Relaxed point defects in Ag2HgSnSe3S (Cm)

Each is one defect in a periodic cell, named by the atoms that it adds and removes. Nearby atoms may have rearranged, and its site needn't be the most stable one. Unless it was free, the lattice is the bulk crystal's, which may come from another functional.

One interstitial Sn atom (Ag12Hg6S6Se18Sn7, charge +2), loosely relaxed in r2SCAN+rVV10:
49
Lattice="4.1238 8.426 -6.0805 4.1979 8.426 6.0722 8.3217 -8.426 -0.0083" pbc="T T T"
S 12.413 0.03 -4.644
S 8.281 4.134 -4.582
Hg 6.326 8.483 -3.329
Sn 10.438 0.092 -3.241
Sn 6.318 4.21 -3.184
Hg 2.415 4.372 -3.186
Sn 14.37 4.251 -3.116
Sn 10.383 8.289 -3.102
Hg 10.397 4.14 -3.042
Se 9.995 -1.924 -1.752
Se 6.222 -2.14 -1.659
Se 6.119 6.307 -1.702
Se 6.185 10.572 -1.673
Se 6.108 2.191 -1.64
Se 14.337 6.262 -1.567
Se 10.035 10.396 -1.612
Se 10.344 1.988 -1.531
Se 10.271 6.334 -1.488
Se 2.06 2.354 -1.432
Ag 3.805 5.798 -0.574
Ag 12.3 10.821 -0.309
Ag 8.203 15.102 -0.282
Ag 4.084 -2.481 -0.162
Ag 8.14 1.974 -0.076
Ag 12.453 2.136 -0.038
Ag 8.116 6.723 -0.029
Ag 8.211 -6.335 0.081
Ag 8.09 -1.71 0.136
Ag 4.187 2.154 0.176
Ag 12.301 6.202 0.166
Ag 7.962 10.584 0.221
Se 8.925 4.288 1.238
Se 12.666 8.589 1.175
Se 8.592 12.876 1.213
Se 4.356 -0.187 1.258
Se 8.283 -4.05 1.351
S 12.738 4.126 1.427
S 3.828 4.262 1.441
Se 4.482 8.34 1.451
Sn 5.876 5.832 1.646
S 8.325 8.585 1.599
S 8.282 0.188 1.67
Sn 10.878 4.247 2.938
Hg 10.69 8.444 2.875
Hg 10.613 -0.06 2.965
Hg 7.419 3.293 2.979
Sn 6.443 8.788 3.142
Se 10.447 2.204 4.421
Se 6.253 6.542 4.367

One interstitial Sn atom (Ag12Hg6S6Se18Sn7, charge +3, atomic moments summing to 0.7 μB), loosely relaxed in r2SCAN+rVV10:
49
Lattice="4.1238 8.426 -6.0805 4.1979 8.426 6.0722 8.3217 -8.426 -0.0083" pbc="T T T"
S 12.421 0.012 -4.581
S 8.218 4.035 -4.538
Sn 10.443 0.032 -3.172
Sn 14.218 3.967 -3.217
Hg 6.242 8.169 -3.166
Sn 6.277 4.178 -3.104
Hg 2.335 4.423 -3.097
Sn 10.367 8.308 -3.072
Hg 10.293 4.089 -3.005
Se 14.538 6.176 -1.779
Se 6.164 -2.069 -1.729
Se 10.174 -1.935 -1.573
Se 6.219 2.121 -1.614
Se 6.055 10.421 -1.644
Se 10.03 10.415 -1.584
Se 10.273 1.953 -1.496
Se 1.976 2.284 -1.511
Se 6.197 6.152 -1.475
Se 10.446 6.322 -1.502
Ag 3.95 5.994 -0.17
Ag 12.216 10.723 -0.234
Ag 8.427 15.047 -0.189
Ag 4.139 2.049 -0.1
Ag 8.278 6.818 -0.101
Ag 8.055 -1.811 0.004
Ag 12.354 2.211 -0.012
Ag 8.196 -6.446 0.059
Ag 8.168 2.156 0.111
Ag 12.503 6.111 0.117
Ag 7.883 10.66 0.141
Ag 4.444 -2.39 0.215
Se 8.673 4.476 1.237
Se 12.759 8.48 1.154
Se 8.156 -4.118 1.301
Se 8.527 12.851 1.307
Se 4.266 -0.084 1.388
S 8.172 0.105 1.53
S 3.798 4.003 1.454
S 12.63 4.092 1.515
Se 4.382 8.32 1.516
S 8.383 8.663 1.495
Hg 10.729 8.5 2.783
Hg 10.304 0.258 2.886
Hg 7.089 3.478 2.872
Sn 10.67 4.275 2.905
Sn 4.505 5.983 2.963
Sn 6.543 8.733 3.046
Se 10.364 2.296 4.505
Se 6.635 6.618 4.543

S in place of one Ag atom (Ag11Hg6S7Se18Sn6, charge +1), loosely relaxed in r2SCAN+rVV10:
48
Lattice="4.1238 8.426 -6.0805 4.1979 8.426 6.0722 8.3217 -8.426 -0.0083" pbc="T T T"
S 8.186 4.227 -4.665
S 12.477 0.141 -4.124
Sn 6.238 4.212 -3.192
Sn 10.215 -0.054 -3.001
Hg 10.04 4.139 -2.935
Hg 6.854 8.402 -2.87
Se 10.295 -2.2 -1.651
Se 1.85 2.036 -1.747
Se 6.138 -2.234 -1.646
Se 6.167 2.187 -1.632
Se 6.076 6.228 -1.617
Se 14.591 6.308 -1.618
Se 10.405 6.416 -1.628
Se 10.383 10.414 -1.647
Se 10.296 1.976 -1.458
Se 6.2 10.572 -1.506
Ag 12.561 10.791 -0.265
Ag 3.912 2.303 -0.239
Ag 8.222 6.531 -0.164
Ag 3.999 -2.203 -0.057
Ag 8.191 -2.251 -0.03
Ag 3.955 6.038 0.027
Ag 12.476 6.35 -0.026
Ag 8.302 10.466 0.038
Ag 8.152 1.858 0.112
Ag 12.392 2.259 0.062
Ag 8.278 15.284 0.095
S 8.309 -6.564 0.809
Se 4.407 0.068 1.248
Se 8.433 4.248 1.222
Se 4.361 8.352 1.213
Se 8.499 12.838 1.199
Se 12.614 8.593 1.294
S 8.38 -0.224 1.432
S 12.431 4.32 1.384
S 8.339 8.421 1.441
S 4.191 4.09 1.509
Se 8.39 -4.432 1.697
Hg 6.373 12.491 2.726
Sn 6.427 -0.017 2.85
Sn 10.457 4.214 2.8
Sn 6.354 8.439 2.833
Hg 10.605 0.093 2.858
Hg 6.446 4.22 2.948
Hg 10.495 8.387 2.933
Sn 2.363 4.18 3.075
Se 10.595 2.242 4.377
Se 6.152 6.441 4.422

Se in place of one Ag atom (Ag11Hg6S6Se19Sn6, charge +3), relaxed in r2SCAN+rVV10:
48
Lattice="4.1238 8.426 -6.0805 4.1979 8.426 6.0722 8.3217 -8.426 -0.0083" pbc="T T T"
S 8.199 4.235 -4.585
S 4.149 8.406 -4.534
Hg 10.494 -3.966 -3.201
Sn 10.399 0.058 -3.132
Sn 6.252 4.202 -3.126
Hg 10.307 4.244 -3.106
Hg 6.638 8.308 -3.051
Se 6.126 -2.181 -1.572
Se 6.142 2.14 -1.612
Se 10.296 2.075 -1.589
Se 14.449 6.117 -1.587
Se 6.12 6.222 -1.555
Se 10.368 6.401 -1.57
Se 6.174 10.507 -1.63
Se 10.381 10.472 -1.608
Se 10.371 -1.937 -1.54
Se 2.066 2.09 -1.542
Se 8.263 -6.493 -0.065
Ag 12.386 2.329 -0.111
Ag 8.252 10.354 -0.052
Ag 3.997 -2.249 -0.011
Ag 8.191 -1.862 -0.047
Ag 8.167 1.928 0.013
Ag 4.114 2.305 0.027
Ag 8.218 6.516 -0.018
Ag 12.38 10.679 0.016
Ag 8.198 14.908 -0.004
Ag 12.378 6.105 0.052
Ag 4.052 6.248 0.107
Se 8.422 -4.167 1.281
Se 4.437 0.003 1.294
Se 8.534 4.213 1.301
Se 12.649 8.398 1.296
Se 4.338 8.55 1.335
Se 8.442 12.615 1.323
S 4.171 4.25 1.528
S 8.282 8.451 1.539
S 8.392 0 1.555
S 12.488 4.15 1.556
Hg 10.622 -0.264 2.888
Sn 2.218 4.105 2.93
Hg 6.437 4.194 2.905
Sn 10.509 4.267 2.929
Sn 6.313 8.367 2.942
Hg 10.542 8.397 2.904
Sn 6.399 -0.002 2.955
Se 10.386 2.121 4.511
Se 6.165 6.36 4.477

Se in place of one Ag atom (Ag11Hg6S6Se19Sn6, charge +1), loosely relaxed in r2SCAN+rVV10:
48
Lattice="4.1238 8.426 -6.0805 4.1979 8.426 6.0722 8.3217 -8.426 -0.0083" pbc="T T T"
S 8.169 4.22 -4.662
S 4.138 8.363 -4.078
Sn 6.222 4.197 -3.186
Sn 10.196 -0.055 -3.042
Hg 10.074 4.141 -2.982
Hg 6.769 8.399 -2.86
Se 2.018 2.075 -1.755
Se 6.126 -2.217 -1.66
Se 10.254 -2.159 -1.618
Se 6.169 2.172 -1.631
Se 6.098 6.195 -1.591
Se 14.578 6.328 -1.599
Se 10.414 6.404 -1.642
Se 10.378 10.419 -1.63
Se 10.317 1.979 -1.503
Se 6.196 10.601 -1.523
Ag 12.582 10.805 -0.28
Ag 8.248 6.514 -0.166
Ag 4.011 -2.226 -0.068
Ag 4.013 2.283 -0.091
Ag 8.141 -2.205 -0.01
Ag 12.394 2.271 0.04
Ag 3.958 6.097 -0.004
Ag 12.465 6.355 -0.016
Ag 8.294 10.408 0.028
Ag 8.17 1.882 0.071
Ag 8.285 15.184 0.091
Se 8.745 -6.639 0.729
Se 8.412 4.243 1.226
Se 4.316 8.386 1.24
Se 8.47 12.762 1.222
Se 4.366 0.025 1.284
Se 12.577 8.607 1.276
S 8.348 -0.174 1.438
S 12.391 4.321 1.38
S 4.17 4.171 1.52
S 8.295 8.392 1.453
Se 8.423 -4.361 1.603
Hg 6.293 12.607 2.728
Sn 10.422 4.211 2.811
Sn 6.309 8.423 2.843
Sn 6.395 -0.01 2.864
Hg 10.546 0.11 2.889
Hg 6.413 4.201 2.94
Hg 10.468 8.4 2.912
Sn 2.318 4.221 3.064
Se 10.642 2.262 4.409
Se 6.152 6.43 4.435

Ag in place of one S atom (Ag13Hg6S5Se18Sn6, charge +1), loosely relaxed in r2SCAN+rVV10:
48
Lattice="4.1238 8.426 -6.0805 4.1979 8.426 6.0722 8.3217 -8.426 -0.0083" pbc="T T T"
S 8.306 4.225 -4.508
Ag 4.577 6.945 -3.766
Sn 10.714 0.007 -3.441
Hg 6.527 -0.075 -3.13
Sn 6.372 4.119 -3.084
Hg 10.499 4.106 -2.939
Hg 6.776 8.678 -2.907
Hg 10.285 -4.169 -2.818
Se 10.199 1.874 -1.662
Se 6.12 -2.216 -1.623
Se 10.096 -1.868 -1.643
Se 6.158 2.099 -1.565
Se 6.216 6.238 -1.616
Se 14.371 6.265 -1.614
Se 10.371 6.384 -1.555
Se 10.281 10.522 -1.63
Se 2.209 1.969 -1.463
Se 6.046 10.724 -1.524
Ag 8.24 -6.121 -0.461
Ag 3.896 6.191 -0.252
Ag 8.249 14.516 -0.299
Ag 4.05 -2.299 0.041
Ag 12.131 2.174 0.002
Ag 8.309 6.668 0.034
Ag 8.176 10.496 -0.012
Ag 8.062 -2.049 0.109
Ag 8.176 1.927 0.08
Ag 12.268 10.731 0.054
Ag 4.221 2.3 0.238
Ag 12.346 6.109 0.158
Se 8.461 4.287 1.22
Se 12.69 8.453 1.245
Se 4.463 -0.047 1.348
Se 4.409 8.368 1.289
Se 8.39 -4.311 1.383
S 8.363 -0.044 1.543
S 4.116 4.395 1.501
S 12.451 4.082 1.551
S 8.371 8.583 1.563
Se 8.408 12.703 1.556
Hg 10.688 -0.009 2.905
Hg 6.39 4.213 2.858
Sn 10.427 4.194 2.884
Sn 2.142 4.27 2.893
Sn 6.379 8.464 2.932
Sn 6.452 -0.006 3.008
Se 10.198 2.15 4.414
Se 6.291 6.401 4.448

Ag in place of one S atom (Ag13Hg6S5Se18Sn6, charge -1), loosely relaxed in r2SCAN+rVV10:
48
Lattice="4.1238 8.426 -6.0805 4.1979 8.426 6.0722 8.3217 -8.426 -0.0083" pbc="T T T"
Hg 5.594 9.278 -4.615
S 8.286 4.145 -4.439
Ag 4.664 6.9 -3.743
Sn 10.681 -0.154 -3.195
Hg 10.333 -4.129 -2.983
Sn 6.352 4.126 -2.974
Hg 10.468 4.017 -2.896
Se 6.21 10.49 -1.761
Se 6.207 6.292 -1.668
Se 6.098 -2.185 -1.595
Se 2.258 2.012 -1.636
Se 10.255 1.82 -1.508
Se 6.099 2.075 -1.498
Se 10.419 6.325 -1.522
Se 14.47 6.297 -1.546
Se 10.394 10.473 -1.501
Se 10.096 -2.045 -1.427
Ag 8.356 -5.956 -0.37
Ag 8.421 14.49 -0.399
Ag 12.459 2.252 -0.201
Ag 4.037 6.147 -0.186
Ag 8.145 10.542 -0.062
Ag 8.266 6.617 -0.037
Ag 8.146 1.945 0.087
Ag 12.405 6.089 0.147
Ag 12.413 10.62 0.127
Ag 7.988 -1.889 0.158
Ag 4.197 -2.206 0.284
Ag 4.108 2.166 0.332
Se 8.461 4.282 1.283
Se 4.361 8.406 1.278
Se 12.687 8.36 1.395
Se 8.403 -4.155 1.489
S 12.434 4.063 1.541
S 8.339 8.569 1.479
Se 8.463 12.715 1.506
S 8.363 0.034 1.644
S 4.121 4.319 1.569
Se 4.283 -0.046 1.676
Hg 10.663 0.004 2.929
Hg 6.366 4.127 2.934
Sn 10.438 4.219 2.923
Sn 6.363 8.413 2.871
Hg 10.582 8.405 2.909
Sn 2.168 4.221 3.035
Sn 6.379 -0.028 3.051
Se 6.503 6.394 4.45
Se 10.331 2.181 4.483

Ag in place of one S atom (Ag13Hg6S5Se18Sn6, charge -3), loosely relaxed in r2SCAN+rVV10:
48
Lattice="4.1238 8.426 -6.0805 4.1979 8.426 6.0722 8.3217 -8.426 -0.0083" pbc="T T T"
Hg 5.478 8.718 -4.586
S 8.248 4.137 -4.485
Hg 2.223 4.45 -3.156
Hg 10.454 4.016 -2.996
Sn 6.27 4.296 -3.048
Sn 10.49 8.368 -2.988
Sn 10.73 0.014 -2.935
Sn 6.32 12.514 -2.671
Se 6.113 6.545 -1.918
Se 6.147 9.972 -1.917
Se 2.317 2.078 -1.734
Se 6.272 -2.14 -1.584
Se 6.102 2.279 -1.475
Se 10.411 6.308 -1.477
Se 10.535 10.436 -1.457
Se 10.339 -2.08 -1.375
Se 10.212 1.995 -1.298
Se 14.691 6.677 -1.143
Ag 8.53 -5.974 -0.344
Ag 8.109 10.388 -0.274
Ag 12.625 2.266 -0.248
Ag 8.056 6.546 -0.199
Ag 4.324 6.024 -0.044
Ag 8.77 14.853 -0.019
Ag 4.315 -2.253 0.168
Ag 8.2 -2.054 0.176
Ag 8.058 2.006 0.226
Ag 12.429 6.161 0.159
Ag 12.626 10.467 0.229
Ag 4.065 2.064 0.281
Ag 15.39 8.621 0.405
Se 4.32 8.404 1.287
Se 8.51 12.6 1.294
Se 8.493 4.359 1.355
S 8.247 8.476 1.419
S 12.527 4.084 1.515
Se 8.453 -4.266 1.556
Se 4.317 -0.108 1.634
S 8.318 -0.024 1.611
S 4.09 4.162 1.594
Se 12.604 8.324 1.701
Hg 10.599 -0.122 2.906
Hg 6.267 4.044 2.858
Sn 10.531 4.268 2.929
Sn 6.321 8.408 2.883
Hg 10.345 8.574 2.985
Se 10.427 2.191 4.442
Se 6.58 6.349 4.365

Ag in place of one Se atom (Ag13Hg6S6Se17Sn6, charge +1), loosely relaxed in r2SCAN+rVV10:
48
Lattice="4.1238 8.426 -6.0805 4.1979 8.426 6.0722 8.3217 -8.426 -0.0083" pbc="T T T"
S 12.342 -0.106 -4.579
S 8.245 4.176 -4.459
Hg 10.832 4.736 -3.356
Hg 6.242 8.366 -3.356
Sn 6.172 4.243 -3.147
Hg 10.496 -3.953 -3.023
Sn 10.501 0.321 -2.97
Ag 9.098 2.537 -2.471
Se 6.372 2.07 -1.79
Se 14.512 6.214 -1.689
Se 5.925 10.547 -1.731
Se 6.123 -2.175 -1.596
Se 2.045 2.12 -1.611
Se 6.137 6.27 -1.623
Se 10.165 6.459 -1.583
Se 10.391 -1.834 -1.493
Se 10.364 10.518 -1.477
Ag 12.34 5.969 -0.271
Ag 4.22 2.212 -0.167
Ag 8.026 10.339 -0.233
Ag 8.206 -6.662 -0.093
Ag 8.215 -1.922 -0.054
Ag 4.08 5.944 0.009
Ag 8.196 14.792 -0.006
Ag 4.091 -2.271 0.085
Ag 8.063 6.544 0.117
Ag 8.06 2.01 0.17
Ag 12.378 10.465 0.296
Ag 12.88 2.234 0.447
Se 8.586 -4.303 1.14
Se 4.345 0.033 1.34
Se 8.538 4.252 1.329
Se 12.844 8.15 1.291
Se 8.376 12.54 1.336
Se 4.346 8.285 1.366
S 4.23 4.06 1.55
S 8.288 8.547 1.507
S 8.267 -0.034 1.559
S 12.471 4.343 1.592
Hg 10.625 8.137 2.608
Hg 10.549 0.068 2.935
Sn 2.209 4.178 2.885
Sn 6.302 0.125 2.991
Hg 6.456 4.243 2.994
Sn 10.509 4.176 3.003
Sn 6.35 8.463 2.988
Se 10.268 2.158 4.539
Se 6.243 6.418 4.532

Ag in place of one Se atom (Ag13Hg6S6Se17Sn6, charge -1), loosely relaxed in r2SCAN+rVV10:
48
Lattice="4.1238 8.426 -6.0805 4.1979 8.426 6.0722 8.3217 -8.426 -0.0083" pbc="T T T"
S 12.295 -0.097 -4.669
S 8.175 4.201 -4.548
Sn 6.151 4.252 -3.253
Hg 6.108 8.282 -3.299
Sn 10.322 0.206 -3.145
Hg 10.453 -4.037 -2.974
Ag 8.902 2.454 -2.694
Se 10.25 6.274 -2.147
Se 6.298 2.09 -1.833
Se 14.5 6.187 -1.692
Se 6.18 10.522 -1.691
Se 1.984 2.069 -1.593
Se 6.288 6.201 -1.605
Se 10.522 10.533 -1.612
Se 6.238 -2.218 -1.524
Se 10.302 -1.884 -1.527
Hg 11.077 3.36 -1.319
Ag 12.155 5.965 -0.421
Ag 8.623 6.803 -0.256
Ag 4.193 2.379 -0.219
Ag 8.334 10.378 -0.197
Ag 8.276 14.831 -0.16
Ag 4.13 6.108 -0.142
Ag 8.241 -6.369 0.102
Ag 8.123 2.315 0.056
Ag 4.226 -2.149 0.174
Ag 8.283 -2.095 0.196
Ag 12.482 10.515 0.245
Ag 13.064 2.301 0.461
Se 12.625 8.096 1.097
Se 4.222 0.195 1.319
Se 8.5 4.52 1.338
Se 8.293 12.615 1.311
S 8.233 0.166 1.359
Se 4.284 8.358 1.376
S 4.142 4.227 1.479
S 8.262 8.524 1.497
Se 8.222 -4.259 1.613
S 12.455 4.411 1.601
Hg 10.547 8.08 2.676
Sn 2.097 4.154 2.828
Hg 10.344 -0.021 2.888
Sn 6.282 0.112 2.863
Hg 6.325 4.268 2.909
Sn 10.461 4.185 2.98
Sn 6.302 8.437 2.964
Se 10.382 2.142 4.491
Se 6.366 6.419 4.524

Ag in place of one Se atom (Ag13Hg6S6Se17Sn6, charge -3), loosely relaxed in r2SCAN+rVV10:
48
Lattice="4.1238 8.426 -6.0805 4.1979 8.426 6.0722 8.3217 -8.426 -0.0083" pbc="T T T"
S 12.366 -0.051 -4.738
S 8.363 4.131 -4.373
Hg 6.077 8.239 -3.267
Sn 6.267 4.218 -3.182
Sn 10.452 -0.044 -3.102
Hg 9.848 3.539 -1.967
Se 10.401 6.338 -2.02
Se 10.457 -2.353 -1.793
Se 6.202 2.129 -1.715
Se 14.579 6.292 -1.714
Se 6.178 10.626 -1.741
Se 1.926 1.553 -1.645
Se 10.402 10.449 -1.577
Se 6.318 -2.104 -1.538
Se 6.32 6.217 -1.539
Ag 10.467 1.243 -0.74
Ag 3.97 2.449 -0.257
Ag 12.283 6.031 -0.275
Ag 8.437 14.911 -0.303
Ag 12.616 2.947 -0.171
Ag 8.626 6.849 -0.232
Ag 8.179 10.37 -0.053
Ag 8.552 -2.024 -0.024
Ag 4.08 6.365 -0.029
Ag 8.291 -6.255 0.073
Ag 8.037 2.407 0.108
Ag 12.42 10.677 0.109
Ag 4.512 -2.188 0.443
Se 12.187 0.401 0.884
Se 12.778 8.284 1.128
S 8.215 0.171 1.295
Se 8.44 12.687 1.321
Se 4.205 0.249 1.36
S 4.149 4.308 1.432
Se 8.38 4.586 1.435
Se 8.239 -4.144 1.573
S 8.389 8.521 1.574
S 12.459 4.504 1.695
Sn 6.18 7.857 2.708
Hg 10.664 8.294 2.662
Sn 10.433 -4.172 2.776
Hg 10.491 0.049 2.824
Sn 6.3 0.106 2.817
Sn 10.421 4.294 2.983
Hg 6.219 4.271 3.111
Hg 6.483 12.128 3.117
Se 10.378 2.223 4.472
Se 6.675 6.216 4.793

Ag in place of one Se atom (Ag13Hg6S6Se17Sn6, charge -2, atomic moments summing to 0.7 μB), loosely relaxed in r2SCAN+rVV10:
48
Lattice="4.1238 8.426 -6.0805 4.1979 8.426 6.0722 8.3217 -8.426 -0.0083" pbc="T T T"
S 12.356 -0.056 -4.634
S 8.253 4.236 -4.517
Hg 6.143 8.184 -3.254
Sn 6.214 4.21 -3.219
Sn 10.5 -0.066 -2.933
Hg 9.71 3.486 -2.269
Se 10.381 6.308 -2.011
Se 6.163 2.123 -1.754
Se 6.212 10.582 -1.752
Se 10.349 -2.371 -1.706
Se 14.535 6.322 -1.707
Se 1.93 1.698 -1.581
Se 10.472 10.429 -1.558
Se 6.269 -2.157 -1.533
Se 6.353 6.171 -1.545
Ag 10.742 1.547 -0.756
Ag 12.27 6.166 -0.272
Ag 4.036 2.493 -0.219
Ag 8.661 6.805 -0.176
Ag 8.358 14.953 -0.238
Ag 4.104 6.161 -0.145
Ag 8.229 10.395 -0.096
Ag 8.11 2.359 -0.035
Ag 8.266 -6.29 0.146
Ag 8.443 -2.04 0.071
Ag 12.526 10.648 0.113
Ag 13.078 2.728 0.232
Ag 4.324 -2.084 0.273
Se 12.225 0.201 0.849
S 8.197 0.188 1.284
Se 12.807 8.33 1.294
Se 8.391 12.703 1.284
Se 4.221 0.271 1.364
Se 8.417 4.505 1.393
S 4.139 4.294 1.509
S 8.337 8.533 1.543
Se 8.216 -4.166 1.609
S 12.424 4.557 1.641
Sn 6.147 8.13 2.735
Hg 10.615 8.242 2.717
Sn 10.405 -4.169 2.827
Hg 10.417 0.037 2.762
Sn 6.306 0.081 2.836
Sn 10.42 4.248 2.981
Hg 6.415 12.213 3.021
Hg 6.294 4.192 3.063
Se 10.436 2.166 4.443
Se 6.498 6.302 4.618

Ag in place of one Hg atom (Ag13Hg5S6Se18Sn6, charge -1), relaxed in r2SCAN+rVV10:
48
Lattice="4.1238 8.426 -6.0805 4.1979 8.426 6.0722 8.3217 -8.426 -0.0083" pbc="T T T"
S 12.459 0.019 -4.522
S 8.268 4.216 -4.531
Sn 10.482 -0.004 -3.16
Ag 6.339 8.371 -3.191
Sn 6.308 4.235 -3.084
Hg 10.524 4.181 -3.149
Se 6.147 -2.194 -1.581
Se 10.332 -2.036 -1.611
Se 1.999 2.029 -1.589
Se 10.334 2.014 -1.587
Se 6.144 2.164 -1.591
Se 14.522 6.237 -1.585
Se 6.165 6.273 -1.611
Se 10.346 6.386 -1.612
Se 10.337 10.439 -1.594
Se 6.169 10.533 -1.649
Ag 8.21 -6.469 0.034
Ag 4.034 -2.236 0.042
Ag 8.216 -1.906 -0.02
Ag 8.199 1.963 -0.006
Ag 4.04 2.27 0.027
Ag 12.434 2.323 -0.045
Ag 4.077 6.168 -0.009
Ag 12.392 6.163 -0.014
Ag 8.209 6.511 -0.044
Ag 8.178 10.37 -0.029
Ag 12.388 10.714 -0.012
Ag 8.241 14.935 0.035
Se 8.513 -4.178 1.335
Se 4.324 0.017 1.342
Se 8.502 4.242 1.322
Se 12.65 8.437 1.324
Se 4.341 8.455 1.324
Se 8.53 12.631 1.327
S 8.319 0.02 1.538
S 4.129 4.234 1.542
S 12.475 4.227 1.539
S 8.312 8.435 1.532
Sn 6.303 -0.009 2.906
Hg 10.562 -0.036 2.928
Hg 6.379 4.171 2.919
Sn 10.497 4.207 2.943
Sn 6.336 8.416 2.943
Hg 10.563 8.412 2.945
Hg 6.43 12.627 2.927
Sn 2.175 4.169 2.994
Se 10.379 2.168 4.473
Se 6.207 6.373 4.469

Ag in place of one Sn atom (Ag13Hg6S6Se18Sn5, charge -3), relaxed in r2SCAN+rVV10:
48
Lattice="4.1238 8.426 -6.0805 4.1979 8.426 6.0722 8.3217 -8.426 -0.0083" pbc="T T T"
S 12.442 -0.004 -4.52
S 8.335 4.252 -4.488
Hg 6.538 8.408 -3.285
Sn 10.461 -0.018 -3.131
Sn 6.334 4.245 -3.133
Hg 10.565 4.441 -2.938
Se 10.342 2.046 -1.663
Se 6.155 -2.224 -1.589
Se 10.349 -2.075 -1.609
Se 1.994 2.045 -1.587
Se 6.168 2.202 -1.603
Se 6.16 6.286 -1.604
Se 14.519 6.251 -1.609
Se 6.149 10.565 -1.617
Se 10.341 6.486 -1.476
Se 10.356 10.313 -1.458
Ag 8.194 -6.494 0.007
Ag 3.993 -2.239 0.028
Ag 8.227 -2.014 -0.013
Ag 8.26 2.017 -0.022
Ag 4.043 2.293 0.026
Ag 12.355 2.262 -0.028
Ag 12.391 6.136 -0.007
Ag 4.067 6.168 0.022
Ag 8.223 6.5 -0.002
Ag 8.21 10.383 -0.027
Ag 12.386 10.776 0.007
Ag 8.274 14.946 -0.028
Se 4.384 0.022 1.218
S 8.346 0 1.338
Se 12.667 8.437 1.324
Se 8.518 12.666 1.325
Se 8.477 -4.249 1.379
Se 8.42 4.246 1.389
Se 4.36 8.445 1.354
S 12.467 4.19 1.544
S 8.302 8.453 1.55
S 4.166 4.232 1.57
Hg 10.359 -0.051 2.736
Ag 6.42 -0.025 2.851
Sn 10.464 4.17 2.931
Hg 10.567 8.4 2.947
Hg 6.412 12.611 2.91
Sn 2.18 4.195 2.963
Sn 6.338 8.412 2.97
Hg 6.379 3.91 3.121
Se 6.207 6.334 4.407
Se 10.367 2.122 4.452

Ag in place of one Sn atom (Ag13Hg6S6Se18Sn5, charge -2, atomic moments summing to 0.8 μB), relaxed in r2SCAN+rVV10:
48
Lattice="4.1238 8.426 -6.0805 4.1979 8.426 6.0722 8.3217 -8.426 -0.0083" pbc="T T T"
S 12.454 0.005 -4.532
S 8.326 4.265 -4.506
Hg 6.544 8.404 -3.27
Sn 10.475 0.001 -3.143
Sn 6.33 4.239 -3.136
Hg 10.561 4.433 -2.963
Se 10.362 2.063 -1.652
Se 6.163 -2.219 -1.594
Se 10.371 -2.055 -1.618
Se 1.982 2.029 -1.589
Se 6.162 2.195 -1.608
Se 14.501 6.247 -1.607
Se 6.16 6.28 -1.609
Se 6.167 10.561 -1.618
Se 10.313 6.498 -1.48
Se 10.349 10.308 -1.466
Ag 8.185 -6.472 0.021
Ag 3.999 -2.229 0.013
Ag 8.246 -1.981 -0.031
Ag 8.259 1.979 -0.042
Ag 4.035 2.281 0.016
Ag 12.379 2.252 -0.018
Ag 12.363 6.143 -0.001
Ag 4.079 6.155 0.036
Ag 8.212 6.476 0.025
Ag 8.219 10.389 0
Ag 12.376 10.774 0.017
Ag 8.251 14.953 -0.027
Se 4.394 0.015 1.229
Se 4.344 8.433 1.35
Se 12.672 8.443 1.321
Se 8.513 12.67 1.316
Se 8.478 -4.212 1.366
S 8.343 0.004 1.367
Se 8.434 4.207 1.367
S 12.473 4.197 1.529
S 4.166 4.208 1.567
S 8.291 8.441 1.554
Hg 10.37 -0.045 2.771
Ag 6.422 -0.027 2.88
Sn 10.477 4.175 2.928
Hg 10.568 8.399 2.942
Hg 6.413 12.606 2.924
Sn 2.179 4.194 2.964
Sn 6.322 8.399 2.962
Hg 6.395 3.931 3.104
Se 6.193 6.322 4.418
Se 10.364 2.135 4.453

Hg in place of one S atom (Ag12Hg7S5Se18Sn6, charge +2), relaxed in r2SCAN+rVV10:
48
Lattice="4.1238 8.426 -6.0805 4.1979 8.426 6.0722 8.3217 -8.426 -0.0083" pbc="T T T"
Hg 4.184 8.336 -4.834
S 8.276 4.271 -4.514
Sn 6.302 4.225 -3.121
Hg 10.489 4.209 -3.105
Sn 10.262 -0.012 -3.013
Hg 6.826 8.362 -2.831
Se 6.226 -2.206 -1.576
Se 2.253 1.976 -1.582
Se 6.208 2.174 -1.612
Se 6.023 6.239 -1.56
Se 14.327 6.213 -1.618
Se 10.388 6.393 -1.585
Se 10.304 10.47 -1.606
Se 6.101 10.554 -1.581
Se 10.158 -2.077 -1.548
Se 10.276 2.049 -1.539
Ag 8.299 -6.187 -0.521
Ag 8.298 14.505 -0.519
Ag 8.191 6.588 -0.163
Ag 12.312 2.259 0.017
Ag 3.871 6.19 0.01
Ag 8.181 10.487 0.002
Ag 4.156 -2.219 0.066
Ag 8.175 2.021 0.1
Ag 4.231 2.359 0.115
Ag 12.269 10.765 0.059
Ag 8.119 -2.077 0.221
Ag 12.325 6.201 0.173
Se 8.542 4.331 1.254
Se 4.335 8.429 1.323
Se 12.59 8.501 1.339
Se 8.467 -4.401 1.357
Se 4.45 0.042 1.354
S 8.319 8.468 1.44
Se 8.46 12.733 1.364
S 8.39 0.005 1.508
S 12.471 4.173 1.55
S 4.163 4.3 1.587
Hg 6.48 4.129 2.873
Sn 10.481 4.191 2.939
Sn 6.366 8.409 2.871
Sn 6.469 -0.002 2.966
Hg 10.629 -0.045 2.963
Sn 2.175 4.159 2.954
Hg 10.435 8.379 2.96
Hg 6.351 12.612 2.961
Se 6.414 6.371 4.416
Se 10.21 2.141 4.462
